Relaxed structures: Pna21 MgGeN2(010) on P63mc ZnO(11-20)

1 cell of MgGeN2(010) on 1 of ZnO(11-20), with [001] along [0001]; the film is strained by +2.0% and +0.8% in the plane and −1.0% along its normal. The learned potential PET-MAD placed the film on the substrate, for up to three pairs of terminations. DFT then relaxed up to 6 Å on each side of the interface, with the rest of the substrate held and the rest of the film rigid, and the same atoms of each slab alone.

The interface (12 Ge, 12 Mg, 24 N, 28 O and 28 Zn atoms), relaxed in r2SCAN+rVV10:
104
Lattice="5.2019 0 0 0 5.5981 0 0 0 53.76" pbc="T T F"
O 3.242 0.98 6.575
O 0.642 4.628 6.578
Zn 5.065 0.711 6.821
Zn 2.465 4.895 6.823
Zn 2.601 1.911 8.146
Zn 0 3.692 8.144
O 0.631 1.843 8.197
O 3.232 3.761 8.196
O 3.218 0.95 9.793
Zn 5.193 0.916 9.827
O 0.618 4.651 9.794
Zn 2.592 4.683 9.828
O 0.627 1.866 11.416
Zn 2.603 1.866 11.416
Zn 0.002 3.732 11.416
O 3.228 3.732 11.416
Zn 0.002 0.933 13.032
O 3.228 0.933 13.032
O 0.627 4.665 13.032
Zn 2.603 4.665 13.032
O 0.627 1.866 14.648
Zn 2.603 1.866 14.648
Zn 0.002 3.732 14.648
O 3.228 3.732 14.648
Zn 0.002 0.933 16.264
O 3.228 0.933 16.264
O 0.627 4.665 16.264
Zn 2.603 4.665 16.264
O 0.627 1.866 17.88
Zn 2.603 1.866 17.88
Zn 0.002 3.732 17.88
O 3.228 3.732 17.88
Zn 0.002 0.933 19.496
O 3.228 0.933 19.496
O 0.627 4.665 19.496
Zn 2.603 4.665 19.496
O 0.627 1.866 21.112
Zn 2.603 1.866 21.112
Zn 0.002 3.732 21.112
O 3.228 3.732 21.112
O 3.227 0.938 22.726
Zn 5.201 0.935 22.73
O 0.625 4.671 22.712
Zn 2.596 4.675 22.714
Zn 2.599 1.871 24.342
O 3.222 3.73 24.309
Zn 5.19 3.721 24.314
O 0.622 1.858 24.356
O 0.625 4.654 25.902
Zn 2.597 4.665 25.923
O 3.222 0.942 25.956
Zn 5.199 0.91 25.955
O 3.241 3.739 27.505
O 0.615 1.83 27.647
Zn 2.681 1.871 27.604
Zn 0.028 3.809 27.593
Mg 2.702 4.675 29.15
N 0.654 4.823 29.119
Ge 0.091 0.927 29.206
N 3.43 1.06 29.253
N 0.828 1.815 30.641
Ge 2.69 1.844 30.782
Mg 0.123 3.749 30.767
N 3.23 3.631 30.9
N 3.227 0.838 32.271
Mg 0.137 0.946 32.413
Ge 2.69 4.633 32.395
N 0.828 4.584 32.526
N 3.43 3.881 33.918
Mg 2.736 1.918 34.019
Ge 0.092 3.818 34.04
N 0.627 2.018 34.15
N 0.627 4.817 35.548
Ge 0.093 1.02 35.659
Mg 2.736 4.717 35.68
N 3.429 1.082 35.778
N 0.83 1.772 37.186
Ge 2.696 1.835 37.305
Mg 0.133 3.734 37.283
N 3.23 3.635 37.417
N 3.23 0.836 38.812
Mg 0.134 0.935 38.944
Ge 2.695 4.634 38.923
N 0.828 4.57 39.041
Mg 2.736 1.918 40.547
N 3.428 3.881 40.451
Ge 0.092 3.818 40.569
N 0.627 2.018 40.679
N 0.627 4.817 42.076
Ge 0.093 1.02 42.187
Mg 2.736 4.717 42.209
N 3.429 1.082 42.307
N 0.828 1.766 43.716
Ge 2.691 1.832 43.831
Mg 0.141 3.732 43.767
N 3.228 3.637 43.937
N 3.218 0.84 45.347
Mg 0.123 0.901 45.517
Ge 2.717 4.639 45.451
N 0.853 4.593 45.56
Ge 0.017 3.521 46.77
N 3.464 3.834 46.932
Mg 2.651 1.954 47.041
N 0.652 1.961 47.199

The strained slab of Pna21 MgGeN2(010) alone (12 Ge, 12 Mg and 24 N atoms), relaxed in r2SCAN+rVV10:
48
Lattice="5.2019 0 0 0 5.5981 0 0 0 32" pbc="T T F"
N 0.648 4.754 6.908
Mg 2.654 4.742 7.057
N 3.454 1.026 7.187
Ge 0.012 0.72 7.334
N 0.841 1.796 8.554
Mg 0.116 3.704 8.589
Ge 2.707 1.837 8.66
N 3.216 3.637 8.762
N 3.219 0.839 10.183
Mg 0.13 0.931 10.338
Ge 2.682 4.632 10.275
N 0.815 4.562 10.396
N 3.421 3.877 11.803
Mg 2.728 1.917 11.906
Ge 0.084 3.817 11.928
N 0.619 2.017 12.038
N 0.619 4.816 13.435
Ge 0.085 1.019 13.546
Mg 2.727 4.716 13.568
N 3.421 1.082 13.666
N 0.821 1.771 15.073
Ge 2.687 1.834 15.193
Mg 0.125 3.733 15.171
N 3.222 3.634 15.305
N 3.222 0.835 16.7
Mg 0.125 0.934 16.832
Ge 2.687 4.633 16.81
N 0.82 4.569 16.928
N 3.419 3.88 18.338
Mg 2.728 1.917 18.435
Ge 0.084 3.817 18.456
N 0.619 2.017 18.566
N 0.619 4.816 19.964
Ge 0.085 1.019 20.075
Mg 2.727 4.716 20.096
N 3.421 1.082 20.194
N 0.82 1.765 21.603
Ge 2.682 1.831 21.719
Mg 0.133 3.731 21.655
N 3.219 3.636 21.824
N 3.21 0.839 23.235
Ge 2.709 4.639 23.339
Mg 0.114 0.9 23.405
N 0.845 4.593 23.448
Ge 0.009 3.52 24.657
N 3.455 3.834 24.82
Mg 2.643 1.953 24.928
N 0.643 1.96 25.087

The interface (12 Ge, 12 Mg, 24 N, 28 O and 28 Zn atoms), relaxed in r2SCAN+rVV10:
104
Lattice="5.2019 0 0 0 5.5981 0 0 0 53.76" pbc="T T F"
O 3.242 0.98 6.574
O 0.642 4.628 6.576
Zn 5.065 0.711 6.819
Zn 2.465 4.895 6.822
Zn 2.601 1.911 8.145
Zn 0 3.692 8.143
O 0.631 1.843 8.196
O 3.232 3.761 8.194
O 3.218 0.95 9.792
Zn 5.193 0.916 9.826
O 0.618 4.651 9.793
Zn 2.592 4.683 9.827
O 0.627 1.866 11.415
Zn 2.603 1.866 11.415
Zn 0.002 3.732 11.415
O 3.228 3.732 11.415
Zn 0.002 0.933 13.031
O 3.228 0.933 13.031
O 0.627 4.665 13.031
Zn 2.603 4.665 13.031
O 0.627 1.866 14.647
Zn 2.603 1.866 14.647
Zn 0.002 3.732 14.647
O 3.228 3.732 14.647
Zn 0.002 0.933 16.263
O 3.228 0.933 16.263
O 0.627 4.665 16.263
Zn 2.603 4.665 16.263
O 0.627 1.866 17.879
Zn 2.603 1.866 17.879
Zn 0.002 3.732 17.879
O 3.228 3.732 17.879
Zn 0.002 0.933 19.495
O 3.228 0.933 19.495
O 0.627 4.665 19.495
Zn 2.603 4.665 19.495
O 0.627 1.866 21.111
Zn 2.603 1.866 21.111
Zn 0.002 3.732 21.111
O 3.228 3.732 21.111
O 3.224 0.936 22.727
Zn 5.197 0.927 22.714
O 0.629 4.668 22.708
Zn 2.601 4.668 22.727
O 0.625 1.872 24.305
Zn 2.594 1.881 24.337
Zn 5.197 3.727 24.315
O 3.221 3.748 24.358
Zn 0.009 0.945 25.927
O 0.623 4.676 25.895
Zn 2.588 4.708 25.947
O 3.228 0.972 25.96
O 0.64 1.892 27.5
Zn 2.62 1.839 27.62
Zn 0.086 3.774 27.576
O 3.229 3.83 27.654
Mg 0.109 0.938 29.141
N 0.8 4.648 29.128
Ge 2.59 4.656 29.207
N 3.227 0.842 29.25
N 3.237 3.634 30.629
Ge 2.677 1.846 30.767
Mg 0.118 3.749 30.792
N 0.822 1.796 30.898
N 3.425 1.075 32.275
Ge 0.091 1.015 32.41
Mg 2.724 4.711 32.39
N 0.619 4.813 32.533
N 0.616 2.008 33.917
Mg 2.728 1.91 34.049
Ge 0.085 3.811 34.027
N 3.421 3.874 34.147
N 0.822 4.563 35.555
Mg 0.125 0.927 35.652
Ge 2.688 4.626 35.674
N 3.222 0.828 35.786
N 3.222 3.627 37.181
Ge 2.687 1.827 37.291
Mg 0.126 3.726 37.313
N 0.821 1.763 37.409
N 3.42 1.074 38.819
Ge 0.084 1.011 38.938
Mg 2.728 4.709 38.916
N 0.619 4.809 39.047
N 0.619 2.01 40.445
Mg 2.728 1.91 40.577
Ge 0.085 3.811 40.556
N 3.421 3.874 40.675
N 0.822 4.563 42.083
Mg 0.125 0.927 42.18
Ge 2.688 4.626 42.202
N 3.222 0.828 42.314
N 3.21 3.631 43.71
Ge 2.684 1.823 43.816
Mg 0.127 3.71 43.803
N 0.819 1.745 43.937
N 3.418 1.069 45.352
Ge 0.074 0.993 45.472
Mg 2.71 4.72 45.489
N 0.636 4.803 45.586
Ge 5.076 3.635 46.792
N 0.649 2.002 46.925
Mg 2.658 2.016 47.047
N 3.407 3.861 47.2

The strained slab of Pna21 MgGeN2(010) alone (12 Ge, 12 Mg and 24 N atoms), relaxed in r2SCAN+rVV10:
48
Lattice="5.2019 0 0 0 5.5981 0 0 0 32" pbc="T T F"
N 0.799 4.577 6.905
Mg 0.057 0.829 7.057
N 3.251 0.828 7.2
Ge 2.471 4.791 7.312
N 3.232 3.627 8.53
Ge 2.67 1.841 8.643
Mg 0.103 3.719 8.613
N 0.807 1.772 8.759
N 3.408 1.089 10.183
Ge 0.073 1.012 10.292
Mg 2.718 4.722 10.303
N 0.603 4.801 10.402
N 0.611 2.007 11.799
Mg 2.722 1.911 11.936
Ge 0.079 3.811 11.914
N 3.415 3.874 12.034
N 0.816 4.563 13.441
Mg 0.119 0.928 13.539
Ge 2.682 4.627 13.561
N 3.216 0.828 13.672
N 3.216 3.627 15.068
Ge 2.681 1.828 15.178
Mg 0.12 3.727 15.2
N 0.815 1.763 15.296
N 3.414 1.075 16.706
Ge 0.078 1.011 16.824
Mg 2.722 4.71 16.803
N 0.613 4.809 16.934
N 0.613 2.01 18.332
Ge 0.079 3.811 18.442
Mg 2.722 1.911 18.464
N 3.415 3.874 18.562
N 0.816 4.563 19.97
Mg 0.119 0.928 20.067
Ge 2.682 4.627 20.089
N 3.216 0.828 20.201
N 3.204 3.631 21.597
Ge 2.678 1.823 21.703
Mg 0.121 3.71 21.69
N 0.813 1.745 21.824
N 3.412 1.069 23.239
Ge 0.069 0.993 23.358
Mg 2.704 4.72 23.376
N 0.63 4.803 23.472
Ge 5.07 3.636 24.679
N 0.643 2.003 24.812
Mg 2.652 2.016 24.934
N 3.401 3.861 25.087
